Relaxed structures: P21/c NdS2(100) on F-43m GaAs(100)

2 cells of NdS2(100) on 4 of GaAs(100), with [010] along [01-1]; the film is strained by −0.6% and −1.0% in the plane and +0.7% along its normal. The learned potential PET-MAD placed the film on the substrate, for up to three pairs of terminations. DFT then relaxed up to 6 Å on each side of the interface, with the rest of the substrate held and the rest of the film rigid, and the same atoms of each slab alone.

The interface (32 As, 32 Ga, 24 Nd and 48 S atoms), relaxed in r2SCAN+rVV10:
136
Lattice="0 7.9899 0 -7.9899 0 0 0 0 60.48" pbc="T T F"
Ga 0.001 -0.001 7.68
Ga -3.994 3.994 7.68
As -3.998 1.708 7.774
As -0.006 2.286 7.774
As -0.003 5.703 7.774
As -4.001 6.281 7.774
Ga -5.996 1.995 9.282
Ga -2.002 1.996 9.281
Ga -5.997 5.991 9.281
Ga -2.001 5.99 9.282
As -5.991 3.991 10.728
As -2 3.992 10.729
As -5.995 7.987 10.729
As -1.996 7.986 10.728
Ga -3.995 0 12.137
Ga 0 0 12.137
Ga -3.995 3.995 12.137
Ga 0 3.995 12.137
As -3.995 1.998 13.549
As 0 1.998 13.549
As -3.995 5.992 13.549
As 0 5.992 13.549
Ga -5.992 1.998 14.962
Ga -1.998 1.998 14.962
Ga -5.992 5.992 14.962
Ga -1.998 5.992 14.962
As -5.992 0 16.374
As -1.998 0 16.374
As -5.992 3.995 16.374
As -1.998 3.995 16.374
Ga -3.995 0 17.787
Ga 0 0 17.787
Ga -3.995 3.995 17.787
Ga 0 3.995 17.787
As -3.995 1.998 19.199
As 0 1.998 19.199
As -3.995 5.992 19.199
As 0 5.992 19.199
Ga -5.992 1.998 20.611
Ga -1.998 1.998 20.611
Ga -5.992 5.992 20.611
Ga -1.998 5.992 20.611
As -5.992 0 22.024
As -1.998 0 22.024
As -5.992 3.995 22.024
As -1.998 3.995 22.024
Ga -3.995 0.001 23.435
Ga 0 3.995 23.435
Ga -3.995 4 23.46
Ga 0 7.986 23.46
As -3.996 1.982 24.86
As -0.001 2.013 24.859
As -3.998 6.014 24.865
As -0.002 5.972 24.865
Ga -5.994 1.996 26.296
Ga -1.999 1.999 26.296
Ga -5.995 5.994 26.302
Ga -2.001 5.991 26.302
As -1.7 0.004 27.742
As -5.695 3.991 27.742
As -2.304 3.998 27.742
As -6.299 7.987 27.742
Ga -4 0.051 28.264
Ga -0.005 3.943 28.264
S -4.034 1.815 30.14
S -0.039 2.18 30.139
S -7.966 5.891 30.126
S -3.971 6.094 30.126
Nd -1.938 0.154 30.944
Nd -5.933 3.84 30.945
Nd -2.011 4.178 30.953
Nd -6.006 7.806 30.953
S -6.151 1.63 33.139
S -2.155 2.365 33.139
S -7.885 0.373 33.172
S -3.889 3.623 33.174
S -7.879 4.36 33.209
S -6.146 5.611 33.167
S -2.15 6.374 33.167
S -3.884 7.625 33.211
Nd -4.055 1.859 35.416
Nd -0.067 2.134 35.415
Nd -4.055 5.854 35.416
Nd -0.067 6.129 35.415
S -2.027 0.042 36.172
S -6.023 3.959 36.168
S -2.027 4.037 36.172
S -6.023 7.954 36.168
S -4.019 1.957 38.327
S -0.018 2.034 38.329
S -4.019 5.952 38.327
S -0.018 6.029 38.329
Nd -1.989 0.142 39.084
Nd -5.977 3.862 39.08
Nd -1.989 4.137 39.084
Nd -5.977 7.857 39.08
S -7.866 0.357 41.344
S -6.172 1.638 41.308
S -2.167 2.377 41.307
S -3.88 3.616 41.344
S -7.866 4.352 41.344
S -6.172 5.633 41.308
S -2.167 6.372 41.307
S -3.88 7.611 41.344
Nd -4.058 1.859 43.57
Nd -0.07 2.134 43.57
Nd -4.058 5.854 43.57
Nd -0.07 6.129 43.57
S -2.03 0.042 44.327
S -6.026 3.959 44.323
S -2.03 4.037 44.327
S -6.026 7.954 44.323
S -4.021 1.957 46.482
S -0.021 2.034 46.483
S -4.021 5.952 46.482
S -0.021 6.029 46.483
Nd -1.992 0.142 47.239
Nd -5.98 3.862 47.235
Nd -1.992 4.137 47.239
Nd -5.98 7.857 47.235
S -6.163 1.626 49.516
S -2.172 2.368 49.515
S -6.163 5.621 49.516
S -2.172 6.363 49.515
S -7.871 0.379 49.552
S -3.878 3.618 49.553
S -7.871 4.374 49.552
S -3.878 7.613 49.553
Nd -4.061 1.854 51.812
Nd -0.068 2.149 51.808
Nd -4.061 5.849 51.812
Nd -0.068 6.144 51.808
S -2.021 0.058 52.655
S -6.016 3.944 52.657
S -2.021 4.053 52.655
S -6.016 7.939 52.657

The strained slab of P21/c NdS2(100) alone (24 Nd and 48 S atoms), relaxed in r2SCAN+rVV10:
72
Lattice="0 7.9899 0 -7.9899 0 0 0 0 35.84" pbc="T T F"
S -4.039 1.929 6.696
S -0.045 2.065 6.695
S -4.039 5.924 6.696
S -0.045 6.059 6.695
Nd -1.979 0.177 7.548
Nd -5.974 3.816 7.549
Nd -1.979 4.172 7.548
Nd -5.974 7.811 7.549
S -6.168 1.616 9.746
S -2.172 2.378 9.746
S -6.168 5.611 9.746
S -2.172 6.373 9.746
S -7.903 0.361 9.786
S -3.907 3.633 9.787
S -7.903 4.356 9.786
S -3.907 7.628 9.787
Nd -4.072 1.859 12.01
Nd -0.084 2.133 12.009
Nd -4.072 5.854 12.01
Nd -0.084 6.128 12.009
S -2.044 0.042 12.766
S -6.04 3.959 12.762
S -2.044 4.037 12.766
S -6.04 7.954 12.762
S -4.036 1.957 14.921
S -0.035 2.034 14.923
S -4.036 5.952 14.921
S -0.035 6.029 14.923
Nd -2.006 0.142 15.678
Nd -5.994 3.862 15.674
Nd -2.006 4.136 15.678
Nd -5.994 7.857 15.674
S -7.883 0.357 17.938
S -6.189 1.638 17.902
S -2.183 2.376 17.901
S -3.897 3.616 17.938
S -7.883 4.352 17.938
S -6.189 5.633 17.902
S -2.183 6.371 17.901
S -3.897 7.611 17.938
Nd -4.075 1.859 20.164
Nd -0.087 2.133 20.164
Nd -4.075 5.854 20.164
Nd -0.087 6.128 20.164
S -2.046 0.042 20.921
S -6.042 3.959 20.917
S -2.046 4.037 20.921
S -6.042 7.954 20.917
S -4.038 1.957 23.076
S -0.038 2.034 23.077
S -4.038 5.952 23.076
S -0.038 6.029 23.077
Nd -2.008 0.142 23.833
Nd -5.996 3.862 23.829
Nd -2.008 4.136 23.833
Nd -5.996 7.857 23.829
S -7.887 0.379 26.146
S -6.18 1.626 26.11
S -2.188 2.368 26.109
S -3.894 3.618 26.147
S -7.887 4.374 26.146
S -6.18 5.621 26.11
S -2.188 6.363 26.109
S -3.894 7.613 26.147
Nd -4.078 1.854 28.406
Nd -0.085 2.149 28.402
Nd -4.078 5.849 28.406
Nd -0.085 6.144 28.402
S -2.038 0.058 29.249
S -2.038 4.053 29.249
S -6.033 3.944 29.251
S -6.033 7.939 29.251

The interface (32 As, 32 Ga, 24 Nd and 48 S atoms), relaxed in r2SCAN+rVV10:
136
Lattice="0 7.9899 0 -7.9899 0 0 0 0 61.44" pbc="T T F"
As -3.993 1.977 6.619
As -7.988 5.972 6.619
Ga -5.493 1.994 8.405
Ga -2.501 1.994 8.411
Ga -6.496 5.989 8.411
Ga -1.498 5.989 8.405
As -5.992 3.991 9.732
As -1.999 3.994 9.731
As -5.993 7.989 9.731
As -1.997 7.986 9.732
Ga 0 0.022 11.164
Ga -3.995 4.017 11.164
Ga -0.001 3.974 11.163
Ga -3.996 7.969 11.163
As -3.995 1.998 12.579
As 0 1.998 12.579
As -3.995 5.992 12.579
As 0 5.992 12.579
Ga -5.992 1.998 13.991
Ga -1.998 1.998 13.991
Ga -5.992 5.992 13.991
Ga -1.998 5.992 13.991
As -5.992 0 15.404
As -1.998 0 15.404
As -5.992 3.995 15.404
As -1.998 3.995 15.404
Ga -3.995 0 16.816
Ga 0 0 16.816
Ga -3.995 3.995 16.816
Ga 0 3.995 16.816
As -3.995 1.998 18.229
As 0 1.998 18.229
As -3.995 5.992 18.229
As 0 5.992 18.229
Ga -5.992 1.998 19.641
Ga -1.998 1.998 19.641
Ga -5.992 5.992 19.641
Ga -1.998 5.992 19.641
As -5.992 0 21.053
As -1.998 0 21.053
As -5.992 3.995 21.053
As -1.998 3.995 21.053
Ga -3.995 0 22.466
Ga 0 0 22.466
Ga -3.995 3.995 22.466
Ga 0 3.995 22.466
As -7.952 1.998 23.898
As -4.033 1.998 23.887
As -7.959 5.992 23.887
As -4.047 5.993 23.897
Ga -2.009 1.999 25.237
Ga -1.998 5.993 25.229
Ga -5.975 1.999 25.407
Ga -6.024 5.994 25.413
As -2.001 4 26.627
As -2.009 7.986 26.626
As -6.003 0.006 26.9
As -6 3.993 26.9
Ga -0.136 0.451 28.131
Ga -0.129 3.539 28.136
Ga -3.878 4.446 28.134
Ga -3.885 7.535 28.136
As -0.936 1.992 29.75
As -3.137 5.988 29.779
S -6.002 0.034 32.019
S -6.149 4.032 32.017
S -2.129 3.983 32.127
S -2.027 7.988 32.128
Nd -7.892 1.963 32.848
Nd -4.259 5.957 32.841
Nd -3.914 1.946 32.969
Nd -0.247 5.941 32.964
S -1.685 2.141 35.11
S -5.709 2.15 35.122
S -4.447 3.883 35.15
S -6.449 6.144 35.122
S -2.481 6.134 35.108
S -0.438 3.874 35.158
S -7.71 7.877 35.151
S -3.728 7.867 35.159
Nd -5.94 0.053 37.375
Nd -1.945 0.053 37.375
Nd -6.214 4.054 37.375
Nd -2.219 4.054 37.375
S -4.045 2.02 38.127
S -0.05 2.02 38.127
S -4.123 6.014 38.132
S -0.128 6.014 38.132
S -6.038 0.016 40.286
S -2.043 0.016 40.286
S -6.115 4.005 40.288
S -2.12 4.005 40.288
Nd -7.943 1.974 41.04
Nd -3.948 1.974 41.04
Nd -4.222 5.976 41.044
Nd -0.228 5.976 41.044
S -5.719 2.169 43.268
S -1.724 2.169 43.268
S -4.438 3.863 43.304
S -0.443 3.863 43.304
S -6.457 6.154 43.267
S -2.462 6.154 43.267
S -7.697 7.867 43.303
S -3.702 7.867 43.303
Nd -5.94 0.055 45.53
Nd -1.945 0.055 45.53
Nd -6.214 4.057 45.529
Nd -2.219 4.057 45.529
S -4.045 2.023 46.282
S -0.05 2.023 46.282
S -4.123 6.017 46.286
S -0.128 6.017 46.286
S -6.038 0.019 48.441
S -2.043 0.019 48.441
S -6.115 4.008 48.443
S -2.12 4.008 48.443
Nd -7.943 1.977 49.195
Nd -3.948 1.977 49.195
Nd -4.222 5.979 49.198
Nd -0.228 5.979 49.198
S -5.707 2.16 51.475
S -1.712 2.16 51.475
S -4.46 3.868 51.511
S -0.465 3.868 51.511
S -6.449 6.159 51.475
S -2.454 6.159 51.475
S -7.699 7.865 51.512
S -3.704 7.865 51.512
Nd -5.935 0.058 53.771
Nd -1.94 0.058 53.771
Nd -6.23 4.055 53.767
Nd -2.235 4.055 53.767
S -4.03 2.014 54.616
S -0.035 2.014 54.616
S -4.138 6.008 54.615
S -0.144 6.008 54.615
